Relaxed structures from a DFT study of interstitial Cr in In4AsP3 (P-43m)

They can include metastable forms and reference structures, such as a clean host or a free molecule. Learned potentials proposed many of the starting structures, and made any amorphous part.

A periodic cell (As6CrIn24P18, charge +4), relaxed in r2SCAN+rVV10:
49
Lattice="-5.9341 -5.9341 5.9341 -5.9341 5.9341 5.9341 -5.9341 0 -11.8683" pbc="T T T"
P -8.914 -0.035 -8.883
In -7.514 1.499 -7.433
As -5.899 0.067 -5.968
As -11.864 -0.042 -5.892
P -8.958 2.961 -5.947
P -8.795 -3.07 -5.785
In -10.613 -4.382 -4.375
In -7.463 -1.298 -4.42
In -10.388 1.506 -4.436
P -2.98 -0.018 -2.987
P -11.847 3.038 -3.027
P -11.979 -2.884 -2.889
P -8.95 0.071 -2.901
In -13.36 1.54 -1.675
In -10.33 -1.537 -1.522
In -4.365 -1.487 -1.469
In -7.398 1.507 -1.484
In -10.395 4.389 -1.461
In -7.466 -4.383 -1.293
As -5.938 -0.039 -0.01
As -0.042 0.007 -0.027
P -8.829 3.019 -0.03
P -8.95 -2.899 0.088
As -11.956 0.128 0.104
In -13.396 -1.664 1.506
In -1.559 -1.482 1.47
Cr -13.397 1.517 1.51
In -10.158 1.541 1.52
In -4.442 1.488 1.515
In -7.402 4.445 1.544
In -10.368 -4.419 1.555
In -7.41 -1.477 1.558
P -14.749 0.159 2.85
P -12.007 2.848 2.844
P -11.852 -2.956 2.999
P -5.962 -3.007 2.986
P -8.867 0 3.016
P -5.922 2.963 2.974
In -7.51 -4.415 4.438
In -10.354 -1.49 4.441
In -4.506 -1.496 4.382
In -7.383 1.505 4.444
P -8.941 -2.972 5.949
P -8.9 2.926 5.918
As -11.847 -0.005 5.958
In -7.517 -1.485 7.429
In -10.379 1.542 7.445
P -8.946 0.022 8.898
In -10.381 -1.488 10.356

A periodic cell (As6CrIn24P18, charge +4, atomic moments summing to 2.2 μB), relaxed in r2SCAN+rVV10:
49
Lattice="-5.9341 -5.9341 5.9341 -5.9341 5.9341 5.9341 -5.9341 0 -11.8683" pbc="T T T"
P -8.889 -0.029 -8.852
In -7.469 1.503 -7.386
P -8.892 -3.162 -5.956
P -8.889 3.117 -5.954
As -11.863 -0.021 -5.926
As -5.951 -0.027 -5.926
In -10.306 1.503 -4.502
In -7.435 -1.59 -4.42
In -13.413 -1.444 -4.364
In -4.403 1.443 -4.416
In -10.517 -4.281 -4.216
P -11.702 3.128 -3.14
P -8.915 -0.027 -3.017
P -5.904 -2.949 -2.942
P -2.909 -0.009 -2.929
P -5.853 2.861 -2.871
P -11.97 -2.875 -2.847
P -14.875 0.045 -2.774
In -13.127 1.742 -1.737
In -7.403 -4.382 -1.493
In -10.376 -1.454 -1.481
In -4.393 -1.521 -1.491
In -7.478 1.436 -1.503
In -10.306 4.508 -1.524
Cr -14.824 0.13 -0.131
P -8.927 2.953 -0.051
P -8.942 -2.974 -0.015
As -12.001 0.044 -0.008
As -5.931 -0.047 -0.014
As -17.664 0.059 -0.045
In -7.502 -1.503 1.5
In -1.499 -1.427 1.46
In -4.404 1.425 1.506
In -10.405 1.55 1.509
In -7.487 4.421 1.471
In -13.226 -1.644 1.657
P -5.962 -2.921 2.939
P -14.771 0.05 2.86
P -8.971 -0.02 2.937
P -6.048 2.829 2.853
In -4.631 4.223 4.283
In -7.423 -4.357 4.425
In -4.44 -1.577 4.44
In -7.493 1.432 4.43
In -10.346 -1.518 4.48
P -8.881 -2.97 5.997
As -11.855 0.001 5.958
P -8.857 2.954 5.957
In -10.382 1.552 7.488

A periodic cell (As6CrIn24P18, charge +2, atomic moments summing to 3.3 μB), relaxed in r2SCAN+rVV10:
49
Lattice="-5.9341 -5.9341 5.9341 -5.9341 5.9341 5.9341 -5.9341 0 -11.8683" pbc="T T T"
In -7.493 1.485 -7.466
As -5.929 0.027 -5.976
P -8.927 2.954 -5.967
P -8.882 -3.03 -5.921
As -11.864 -0.045 -5.933
In -10.368 1.491 -4.467
In -10.555 -4.43 -4.432
In -7.457 -1.401 -4.447
P -11.939 -2.941 -2.952
P -8.922 0.024 -2.966
P -3 -0.047 -2.996
P -11.854 2.985 -3.036
P -5.932 2.955 -2.975
In -13.364 1.499 -1.656
In -10.35 -1.528 -1.555
In -4.408 -1.543 -1.491
In -7.418 1.492 -1.519
In -10.401 4.401 -1.507
In -7.481 -4.435 -1.363
P -8.862 2.992 -0.052
P -8.948 -2.938 0.03
As -11.873 0.03 -0.014
As -5.943 -0.041 -0.025
In -10.373 -4.443 1.516
In -13.379 -1.599 1.479
In -7.432 -1.511 1.514
In -1.547 -1.518 1.47
Cr -13.424 1.531 1.522
In -10.227 1.502 1.473
In -4.445 1.473 1.493
In -7.427 4.412 1.515
P -5.969 -3.025 2.947
P -14.825 0.048 2.919
P -11.903 2.905 2.917
P -8.882 -0.016 2.974
P -2.989 -0.047 2.959
P -5.933 2.941 2.954
In -7.501 -4.453 4.403
In -10.364 -1.517 4.407
In -4.492 -1.542 4.373
In -7.412 1.483 4.422
In -4.441 4.416 4.4
P -8.934 -2.996 5.916
As -11.859 -0.033 5.934
P -8.901 2.915 5.918
As -5.982 5.902 5.885
In -7.491 -1.52 7.4
In -10.375 1.494 7.425
P -8.928 -0.021 8.869

A periodic cell (As6CrIn24P18, atomic moments summing to 3.4 μB), relaxed in r2SCAN+rVV10:
49
Lattice="-5.9341 -5.9341 5.9341 -5.9341 5.9341 5.9341 -5.9341 0 -11.8683" pbc="T T T"
In -7.468 1.493 -7.446
P -8.932 2.957 -5.977
As -11.878 -5.905 -5.912
P -8.883 -2.971 -5.944
As -11.864 -0.009 -5.912
As -5.942 0.016 -5.929
In -10.437 -4.356 -4.369
In -7.482 -1.428 -4.38
In -10.371 1.544 -4.431
P -2.963 -0.008 -2.963
P -11.866 2.996 -2.981
P -11.93 -2.921 -2.93
P -8.93 0.067 -2.938
In -13.374 1.515 -1.582
In -7.528 -4.321 -1.453
In -10.361 -1.492 -1.505
In -4.398 -1.506 -1.483
In -7.428 1.535 -1.496
In -10.367 4.424 -1.497
As -11.904 0.005 0.044
As -5.947 -0.011 0.004
P -8.879 2.995 -0.006
P -8.941 -2.906 0.075
In -10.362 -4.434 1.531
In -13.413 -1.643 1.532
In -1.522 -1.496 1.499
In -10.279 1.53 1.515
In -4.444 1.503 1.514
In -7.425 4.446 1.514
In -7.428 -1.494 1.558
Cr -13.453 1.56 1.605
P -14.83 -0.022 2.942
P -11.836 -2.977 2.987
P -5.94 -2.983 2.986
P -8.886 0.01 2.996
P -2.979 -0.012 2.959
P -11.844 2.978 2.959
P -5.937 2.975 2.975
In -7.466 -4.426 4.439
In -10.377 -1.474 4.439
In -4.441 -1.504 4.421
In -7.425 1.509 4.447
P -8.934 -2.963 5.934
As -11.912 0.043 5.908
P -8.899 2.95 5.948
In -7.483 -1.5 7.432
In -10.389 1.503 7.436
P -8.926 0.004 8.888
In -10.383 -1.473 10.364

A periodic cell (As6CrIn24P18, charge -2, atomic moments summing to 3.2 μB), relaxed in r2SCAN+rVV10:
49
Lattice="-5.9341 -5.9341 5.9341 -5.9341 5.9341 5.9341 -5.9341 0 -11.8683" pbc="T T T"
In -7.249 1.5 -7.582
P -9.018 -3.043 -6.137
P -8.78 2.925 -6.064
As -5.886 -0.119 -6.032
As -11.797 5.86 -5.974
In -7.582 -1.54 -4.705
In -10.359 1.541 -4.589
In -13.16 -1.645 -4.464
In -10.306 -4.464 -4.41
In -4.427 1.338 -4.424
P -8.945 0.039 -3.191
P -11.913 2.891 -3.083
P -2.925 -0.165 -3.025
P -11.563 -2.86 -2.871
P -7.039 -2.423 -2.425
Cr -9.399 -1.984 -1.973
In -4.539 -1.736 -1.711
In -7.375 1.382 -1.692
In -13.37 1.422 -1.608
In -10.367 4.202 -1.528
In -10.024 -0.164 -0.113
As -5.84 -0.066 -0.091
P -8.887 2.727 -0.071
P -8.909 -3.234 0.02
As -12.357 0.766 0.708
In -7.339 -1.721 1.334
In -7.417 4.308 1.349
In -13.304 -1.558 1.445
In -4.401 1.484 1.421
In -10.385 2.111 2.141
P -8.858 -0.119 2.719
P -5.85 -3.09 2.875
P -11.784 -3.021 2.899
P -14.916 -0.238 2.935
P -2.896 0.007 2.874
P -5.906 2.922 2.899
In -7.375 -4.564 4.329
In -10.17 -1.612 4.303
In -4.436 -1.495 4.283
In -7.476 1.415 4.265
In -13.442 1.208 4.404
In -4.371 4.366 4.358
As -11.732 -0.166 5.821
As -5.933 -0.014 5.804
P -8.912 2.88 5.83
P -8.757 -3.061 5.874
In -7.466 4.369 7.326
In -10.273 1.379 7.365
P -8.806 -0.152 8.796

A periodic cell (As6CrIn24P18, charge -4, atomic moments summing to 1.9 μB), relaxed in r2SCAN+rVV10:
49
Lattice="-5.9341 -5.9341 5.9341 -5.9341 5.9341 5.9341 -5.9341 0 -11.8683" pbc="T T T"
In -7.495 -1.506 -10.288
In -7.504 1.609 -7.497
In -10.352 -1.587 -7.38
As -5.882 0.152 -6.09
P -8.906 -3.136 -5.953
As -11.842 -0.016 -5.881
P -8.936 2.999 -5.923
In -7.569 -1.164 -4.628
In -10.469 -4.567 -4.355
In -10.432 1.631 -4.369
In -4.416 1.431 -4.304
Cr -7.866 -3.693 -3.773
P -11.961 -2.958 -3.055
P -14.837 -0.008 -2.923
P -8.921 0.235 -2.941
P -11.906 3.035 -2.875
P -3.147 -0.154 -2.75
In -9.59 -2.192 -2.169
In -10.225 4.532 -1.597
In -7.43 1.661 -1.467
In -4.799 -1.944 -1.363
In -13.243 1.38 -1.407
In -7.042 -3.83 -1.174
As -11.624 -0.356 -0.335
As -6.014 0.028 0.02
P -8.925 3.016 0.015
P -9.025 -2.858 0.289
In -10.403 1.307 1.277
In -13.282 -1.44 1.397
In -4.507 1.513 1.507
In -7.496 -1.418 1.647
In -7.572 4.428 1.636
P -11.702 3.182 2.247
P -5.963 -2.993 2.998
P -11.866 -2.943 2.951
P -3.049 0.008 2.998
P -14.586 0.092 2.959
P -5.979 2.959 3.017
P -8.977 0.065 3.085
In -7.527 -4.473 4.396
In -4.446 4.427 4.428
In -10.443 -1.503 4.478
In -7.446 1.504 4.516
P -8.95 -2.984 5.931
As -6.01 5.885 5.917
As -11.981 -0.058 6.011
P -8.881 2.903 6.061
In -7.521 -1.493 7.421
In -10.406 1.421 7.476

A periodic cell (As6CrIn24P18, charge -4, atomic moments summing to 3.3 μB), relaxed in r2SCAN+rVV10:
49
Lattice="-5.9341 -5.9341 5.9341 -5.9341 5.9341 5.9341 -5.9341 0 -11.8683" pbc="T T T"
P -8.821 -0.103 -8.907
In -10.363 -1.508 -7.406
In -7.858 1.534 -7.04
As -5.895 -0.054 -6.03
P -8.884 3.838 -5.956
As -11.734 -5.843 -5.93
P -8.915 -3.017 -5.919
As -11.899 -0.047 -5.829
In -9.896 1.531 -4.864
In -7.424 -1.531 -4.45
In -13.222 4.415 -4.468
In -4.347 1.304 -4.44
In -13.521 -1.388 -4.227
In -10.649 -4.071 -4.132
P -11.422 3.025 -3.281
P -8.956 -0.108 -2.969
P -2.865 -0.107 -2.928
P -5.797 2.672 -2.837
P -14.881 0.189 -2.722
P -12.216 -2.882 -2.632
In -13.193 1.982 -1.888
In -10.197 4.549 -1.683
In -7.462 -4.415 -1.527
In -4.378 -1.6 -1.516
In -7.496 1.334 -1.486
In -10.471 -1.461 -1.428
As -11.998 0.204 -0.096
P -8.904 2.938 -0.082
P -8.95 -3.015 0.024
As -5.935 -0.149 -0.003
Cr -14.888 0.339 0.022
In -10.373 1.502 1.446
In -7.433 4.319 1.448
In -7.49 -1.59 1.53
In -4.379 1.327 1.495
In -13.042 -1.533 1.711
P -14.773 0.181 2.744
P -6.156 2.598 2.81
P -9.048 -0.138 2.934
P -5.958 -2.973 2.996
P -11.836 2.943 2.958
In -4.714 4.269 4.115
In -7.425 -4.429 4.491
In -10.392 -1.636 4.512
In -7.561 1.263 4.453
P -8.84 2.915 5.916
P -8.89 -3.006 6.028
As -11.854 0.003 5.963
In -10.313 1.549 7.501

A periodic cell (As6CrIn24P18, charge +6), relaxed in r2SCAN+rVV10:
49
Lattice="-5.9341 -5.9341 5.9341 -5.9341 5.9341 5.9341 -5.9341 0 -11.8683" pbc="T T T"
In -7.524 1.493 -7.445
As -5.904 0.084 -5.971
P -8.962 2.965 -5.966
As -11.877 -0.042 -5.881
P -8.749 -3.108 -5.761
In -10.379 1.499 -4.458
In -10.626 -4.36 -4.399
In -7.458 -1.273 -4.407
In -4.434 1.502 -4.358
P -2.966 -0.022 -2.99
P -11.832 3.028 -3.043
P -11.989 -2.891 -2.892
P -8.958 0.077 -2.905
P -5.908 2.966 -2.909
In -13.404 1.564 -1.743
In -10.305 -1.575 -1.57
In -7.397 1.492 -1.48
In -4.288 -1.427 -1.39
In -10.465 4.32 -1.394
In -7.475 -4.354 -1.249
As -5.952 -0.048 0.003
As -0.032 0.001 -0.035
P -8.814 3.022 -0.027
P -8.983 -2.886 0.108
As -12.008 0.159 0.134
In -13.397 -1.732 1.524
In -1.548 -1.478 1.47
Cr -13.374 1.489 1.507
In -4.437 1.494 1.506
In -10.12 1.556 1.54
In -7.419 -1.484 1.57
In -7.386 4.445 1.557
P -14.686 0.187 2.82
P -12.038 2.827 2.821
P -5.965 -3.016 2.982
P -8.871 0 3.029
P -2.971 -0.033 2.968
P -5.912 2.958 2.972
In -4.574 -1.419 4.311
In -7.51 -4.409 4.441
In -10.356 -1.484 4.444
In -7.371 1.514 4.441
P -8.949 -2.971 5.935
P -8.875 2.918 5.93
As -11.842 0 5.957
In -7.53 -1.499 7.417
In -10.376 1.56 7.437
P -8.963 0.003 8.88
In -10.384 -1.489 10.35

A periodic cell (As6CrIn24P18, charge +6, atomic moments summing to 3.3 μB), relaxed in r2SCAN+rVV10:
49
Lattice="-5.9341 -5.9341 5.9341 -5.9341 5.9341 5.9341 -5.9341 0 -11.8683" pbc="T T T"
P -8.882 -0.046 -8.858
In -10.361 -1.586 -7.426
In -7.48 1.508 -7.386
P -8.896 -3.179 -5.954
P -8.892 3.087 -5.953
As -5.963 -0.062 -5.94
As -11.855 -0.049 -5.914
In -10.288 1.505 -4.495
In -7.439 -1.609 -4.418
In -4.426 1.443 -4.429
In -13.424 -1.423 -4.335
In -10.537 -4.258 -4.203
P -11.69 3.128 -3.16
P -8.916 -0.055 -3.013
P -5.899 -2.955 -2.929
P -2.922 0.001 -2.929
P -5.855 2.868 -2.877
P -11.987 -2.868 -2.829
P -14.875 0.063 -2.745
In -13.11 1.765 -1.739
In -7.419 -4.4 -1.512
In -4.373 -1.543 -1.488
In -10.392 -1.442 -1.468
In -7.481 1.446 -1.511
In -10.294 4.515 -1.546
As -17.649 0.075 -0.054
Cr -14.83 0.172 -0.128
P -8.929 2.961 -0.058
P -8.959 -2.991 -0.03
As -5.93 -0.047 -0.008
As -12.012 0.057 -0.002
In -1.482 -1.415 1.447
In -7.522 -1.532 1.484
In -4.395 1.439 1.505
In -10.395 1.551 1.505
In -7.488 4.423 1.474
In -13.239 -1.648 1.642
P -14.781 0.054 2.831
P -5.964 -2.922 2.934
P -8.959 -0.018 2.939
P -6.045 2.835 2.855
In -4.616 4.217 4.295
In -7.432 -4.348 4.427
In -7.476 1.433 4.437
In -10.346 -1.522 4.476
P -8.872 -2.952 6.011
As -11.856 0.012 5.96
P -8.843 2.946 5.97
In -10.37 1.544 7.497

A periodic cell (As6CrIn24P18, charge -3, atomic moments summing to 1.4 μB), relaxed in r2SCAN+rVV10:
49
Lattice="-5.9341 -5.9341 5.9341 -5.9341 5.9341 5.9341 -5.9341 0 -11.8683" pbc="T T T"
In -7.497 -1.499 -10.283
In -7.504 1.59 -7.478
In -10.365 -1.582 -7.372
As -5.903 0.123 -6.047
P -8.902 -3.113 -5.938
As -11.854 -0.005 -5.881
P -8.924 3.004 -5.911
In -7.571 -1.184 -4.565
In -10.506 -4.554 -4.418
In -10.433 1.63 -4.378
In -4.438 1.457 -4.313
Cr -7.873 -3.727 -3.764
P -11.962 -2.98 -3.048
P -14.827 0 -2.904
P -8.953 0.211 -2.93
P -11.891 3.051 -2.88
P -3.142 -0.126 -2.784
In -9.605 -2.222 -2.169
In -10.242 4.543 -1.56
In -7.421 1.617 -1.485
In -4.727 -1.876 -1.389
In -13.235 1.406 -1.41
In -7.055 -3.904 -1.206
As -11.621 -0.338 -0.34
As -6.002 0.007 0.02
P -8.894 3.013 -0.005
P -8.973 -2.898 0.264
In -10.369 1.308 1.254
In -13.28 -1.407 1.391
In -4.499 1.509 1.51
In -7.493 -1.423 1.644
In -7.561 4.453 1.615
P -11.726 3.099 2.348
P -14.678 0.088 2.909
P -5.97 -2.992 3.009
P -11.883 -2.924 2.953
P -3.05 0.005 3.009
P -5.979 2.971 3.001
P -8.961 0.08 3.064
In -7.541 -4.461 4.407
In -4.438 4.416 4.431
In -10.429 -1.484 4.457
In -7.446 1.524 4.51
P -8.955 -2.965 5.936
As -6.034 5.868 5.888
As -11.943 -0.038 6.009
P -8.889 2.91 6.065
In -7.513 -1.489 7.438
In -10.391 1.434 7.504

A periodic cell (As6CrIn24P18, charge -1, atomic moments summing to 3 μB), relaxed in r2SCAN+rVV10:
49
Lattice="-5.9341 -5.9341 5.9341 -5.9341 5.9341 5.9341 -5.9341 0 -11.8683" pbc="T T T"
In -7.463 1.506 -7.475
In -10.351 -1.538 -7.407
P -8.932 2.948 -5.988
P -8.841 -2.984 -5.916
As -11.86 -0.009 -5.911
As -5.933 0.046 -5.946
In -10.428 -4.38 -4.365
In -7.459 -1.38 -4.401
In -10.371 1.547 -4.427
P -5.916 -2.938 -3.018
P -5.897 2.941 -2.952
P -11.855 2.997 -2.967
P -11.911 -2.904 -2.94
P -2.968 -0.023 -2.948
P -8.918 0.067 -2.946
In -13.385 1.504 -1.592
In -7.558 -4.308 -1.483
In -10.356 -1.467 -1.495
In -4.418 -1.541 -1.48
In -7.425 1.527 -1.492
In -10.358 4.461 -1.498
As -11.911 0.018 0.046
As -5.939 -0.008 0.01
P -8.888 2.996 -0.022
P -8.934 -2.892 0.087
In -10.339 -4.448 1.536
In -13.402 -1.647 1.517
In -1.52 -1.512 1.512
In -10.277 1.53 1.517
In -4.431 1.508 1.522
In -7.446 4.445 1.502
In -7.422 -1.489 1.569
Cr -13.491 1.589 1.657
P -14.824 -0.057 2.921
P -5.932 -2.984 2.991
P -8.894 0.007 3.005
P -2.981 -0.024 2.966
P -5.952 2.971 2.958
In -7.474 -4.415 4.43
In -10.396 -1.478 4.443
In -7.423 1.511 4.446
In -4.464 4.442 4.434
P -8.93 -2.955 5.938
As -11.937 0.053 5.897
As -5.956 -5.905 5.957
P -8.892 2.934 5.958
In -7.48 -1.497 7.44
In -10.399 1.5 7.434
P -8.945 -0.008 8.893

A periodic cell (As6CrIn24P18, charge -1, atomic moments summing to 3.9 μB), relaxed in r2SCAN+rVV10:
49
Lattice="-5.9341 -5.9341 5.9341 -5.9341 5.9341 5.9341 -5.9341 0 -11.8683" pbc="T T T"
In -7.447 1.496 -7.461
P -8.925 2.941 -5.994
As -11.862 -5.917 -5.913
P -8.88 -2.965 -5.937
As -11.874 0.005 -5.925
As -5.923 0.005 -5.947
In -10.429 -4.351 -4.373
In -7.464 -1.43 -4.383
In -10.364 1.537 -4.429
P -2.948 -0.001 -2.954
P -11.879 2.969 -2.975
P -11.917 -2.909 -2.946
P -8.928 0.055 -2.938
In -13.391 1.5 -1.566
In -7.542 -4.295 -1.467
In -10.37 -1.503 -1.485
In -4.403 -1.486 -1.474
In -7.452 1.556 -1.504
In -10.346 4.405 -1.533
As -5.962 0.005 -0.001
P -8.891 2.998 0.005
P -8.931 -2.903 0.088
As -11.911 0.01 0.053
In -10.355 -4.441 1.531
In -13.419 -1.651 1.529
In -1.516 -1.499 1.503
In -10.284 1.528 1.521
In -4.446 1.477 1.514
In -7.424 4.447 1.516
In -7.424 -1.477 1.568
Cr -13.463 1.585 1.639
P -14.824 -0.011 2.926
P -2.97 -0.006 2.949
P -11.833 -2.982 2.987
P -5.94 -2.965 2.987
P -8.901 -0.001 3.007
P -11.821 2.989 2.958
P -5.947 2.956 2.964
In -7.448 -4.43 4.445
In -4.43 -1.49 4.422
In -7.453 1.513 4.447
In -4.464 4.436 4.419
In -10.372 -1.49 4.459
P -8.926 -2.98 5.95
As -11.919 0.046 5.898
P -8.906 2.971 5.956
In -7.483 -1.488 7.425
In -10.398 1.509 7.434
P -8.946 -0.008 8.885

A periodic cell (As6CrIn24P18, charge +1, atomic moments summing to 3.9 μB), relaxed in r2SCAN+rVV10:
49
Lattice="-5.9341 -5.9341 5.9341 -5.9341 5.9341 5.9341 -5.9341 0 -11.8683" pbc="T T T"
In -7.475 1.49 -7.467
As -5.926 0.012 -5.981
P -8.93 2.942 -5.963
P -8.914 -2.982 -5.944
In -10.387 1.493 -4.455
In -10.487 -4.439 -4.447
In -7.452 -1.412 -4.449
P -11.916 -2.962 -2.973
P -8.927 0.018 -2.97
P -2.981 -0.02 -2.991
P -5.937 2.943 -2.973
P -11.877 2.968 -3.008
In -10.345 -1.549 -1.558
In -13.383 1.493 -1.597
In -4.415 -1.513 -1.507
In -7.44 1.494 -1.512
In -10.38 4.393 -1.52
In -7.455 -4.437 -1.421
P -8.926 -2.962 0.013
As -11.864 -0.024 -0.029
As -5.947 -0.026 -0.017
P -8.893 2.966 -0.025
In -10.373 -4.444 1.502
In -13.385 -1.593 1.482
In -7.44 -1.516 1.506
Cr -13.416 1.533 1.516
In -10.294 1.49 1.492
In -4.445 1.486 1.489
In -7.445 4.41 1.505
P -14.848 -0.001 2.941
P -2.983 -0.022 2.945
P -5.943 2.945 2.95
P -11.887 2.953 2.945
P -5.952 -2.998 2.951
P -8.896 -0.021 2.967
In -7.471 -4.44 4.406
In -10.368 -1.524 4.408
In -4.459 -1.514 4.387
In -7.436 1.492 4.416
In -4.441 4.41 4.401
P -8.925 -2.99 5.916
As -11.865 -0.035 5.933
As -5.946 -0.028 5.922
P -8.913 2.933 5.915
As -5.972 5.899 5.892
In -7.475 -1.519 7.408
In -10.377 1.495 7.427
In -7.474 4.412 7.413
P -8.925 -0.023 8.873

A periodic cell (As6CrIn24P18, charge +3, atomic moments summing to 2.7 μB), relaxed in r2SCAN+rVV10:
49
Lattice="-5.9341 -5.9341 5.9341 -5.9341 5.9341 5.9341 -5.9341 0 -11.8683" pbc="T T T"
P -8.903 -0.022 -8.89
In -7.498 1.517 -7.436
As -5.927 0.067 -5.955
As -11.867 -0.023 -5.885
P -8.939 2.98 -5.941
P -8.845 -3.034 -5.836
In -10.585 -4.384 -4.418
In -7.454 -1.33 -4.416
In -10.373 1.523 -4.436
P -2.984 -0.016 -2.99
P -11.853 3.015 -3.007
P -11.938 -2.905 -2.902
P -8.928 0.067 -2.93
In -13.382 1.54 -1.65
In -10.332 -1.495 -1.523
In -4.371 -1.474 -1.457
In -7.414 1.519 -1.488
In -10.409 4.433 -1.476
In -7.463 -4.387 -1.313
As -5.952 -0.026 0
As -0.052 -0.012 -0.025
As -11.897 0.073 0.043
P -8.864 3.018 -0.033
P -8.949 -2.906 0.07
In -10.375 -4.415 1.543
In -13.383 -1.612 1.514
In -1.55 -1.503 1.484
Cr -13.402 1.509 1.532
In -10.188 1.54 1.524
In -4.438 1.492 1.514
In -7.419 4.426 1.535
In -7.419 -1.496 1.557
P -14.81 0.096 2.925
P -11.961 2.896 2.9
P -11.857 -2.956 2.997
P -5.943 -3.003 2.994
P -8.869 0 3.008
P -5.927 2.96 2.974
In -7.5 -4.425 4.434
In -10.359 -1.49 4.441
In -4.497 -1.47 4.392
In -7.395 1.503 4.446
P -8.933 -2.972 5.943
P -8.909 2.927 5.925
As -11.859 -0.011 5.963
In -7.494 -1.505 7.437
In -10.375 1.517 7.449
P -8.93 0.003 8.893
In -10.379 -1.491 10.354

A periodic cell (As6CrIn24P18, charge +5, atomic moments summing to 1.4 μB), relaxed in r2SCAN+rVV10:
49
Lattice="-5.9341 -5.9341 5.9341 -5.9341 5.9341 5.9341 -5.9341 0 -11.8683" pbc="T T T"
P -8.905 -0.04 -8.889
In -7.509 1.5 -7.441
As -5.903 0.08 -5.97
As -11.877 -0.042 -5.886
P -8.948 2.952 -5.949
P -8.799 -3.049 -5.791
In -10.598 -4.369 -4.392
In -7.45 -1.287 -4.413
In -10.386 1.511 -4.45
P -2.971 -0.026 -2.989
P -11.846 3.029 -3.032
P -11.982 -2.892 -2.906
P -8.95 0.077 -2.915
P -5.919 2.954 -2.928
In -13.396 1.57 -1.691
In -10.315 -1.552 -1.562
In -16.299 -1.491 -1.5
In -7.406 1.501 -1.482
In -4.34 -1.469 -1.439
In -10.43 4.362 -1.43
In -7.47 -4.353 -1.288
As -5.95 -0.048 -0.002
As -0.037 0 -0.026
P -8.819 3.025 -0.02
P -8.961 -2.886 0.094
As -11.964 0.115 0.09
In -13.384 -1.69 1.512
In -1.56 -1.484 1.463
Cr -13.389 1.5 1.518
In -4.44 1.483 1.515
In -10.162 1.55 1.514
In -10.364 -4.421 1.56
In -7.411 -1.484 1.579
In -7.383 4.444 1.556
P -14.74 0.139 2.87
P -12 2.88 2.853
P -5.955 -3.009 2.995
P -8.877 0.004 3.014
P -5.911 2.956 2.982
In -7.513 -4.412 4.442
In -10.373 -1.488 4.428
In -4.517 -1.466 4.375
In -7.384 1.509 4.439
P -8.955 -2.974 5.939
P -8.893 2.919 5.926
As -11.851 0.001 5.955
In -7.531 -1.494 7.418
In -10.38 1.55 7.447
P -8.948 0.009 8.89

A periodic cell (As6CrIn24P18, charge +5, atomic moments summing to 2.6 μB), relaxed in r2SCAN+rVV10:
49
Lattice="-5.9341 -5.9341 5.9341 -5.9341 5.9341 5.9341 -5.9341 0 -11.8683" pbc="T T T"
P -8.904 -0.036 -8.891
In -7.509 1.518 -7.448
As -5.906 0.076 -5.978
As -11.856 -0.042 -5.884
P -8.942 2.964 -5.947
P -8.802 -3.05 -5.81
In -10.596 -4.38 -4.401
In -7.452 -1.289 -4.417
In -10.379 1.522 -4.446
P -2.988 -0.03 -2.992
P -11.845 3.032 -3.034
P -11.966 -2.887 -2.91
P -8.945 0.081 -2.913
P -5.923 2.962 -2.932
In -13.364 1.539 -1.683
In -16.299 -1.488 -1.495
In -10.322 -1.532 -1.547
In -4.368 -1.484 -1.453
In -7.404 1.515 -1.478
In -10.414 4.383 -1.452
In -7.489 -4.381 -1.291
As -5.952 -0.042 -0.002
As -0.047 0.001 -0.03
P -8.829 3.028 -0.022
P -8.958 -2.885 0.093
As -11.945 0.108 0.088
In -13.384 -1.666 1.514
In -1.564 -1.49 1.465
Cr -13.392 1.522 1.522
In -10.166 1.537 1.516
In -4.442 1.489 1.52
In -10.37 -4.412 1.552
In -7.406 -1.486 1.584
In -7.389 4.437 1.565
P -14.762 0.138 2.88
P -11.995 2.883 2.867
P -5.948 -3.014 2.998
P -8.868 0.002 3.02
P -5.913 2.957 2.987
In -7.518 -4.42 4.433
In -10.379 -1.488 4.426
In -4.494 -1.483 4.385
In -7.391 1.503 4.451
P -8.955 -2.975 5.935
P -8.903 2.918 5.924
As -11.858 0.002 5.957
In -7.533 -1.497 7.41
In -10.377 1.525 7.454
P -8.938 0.007 8.891
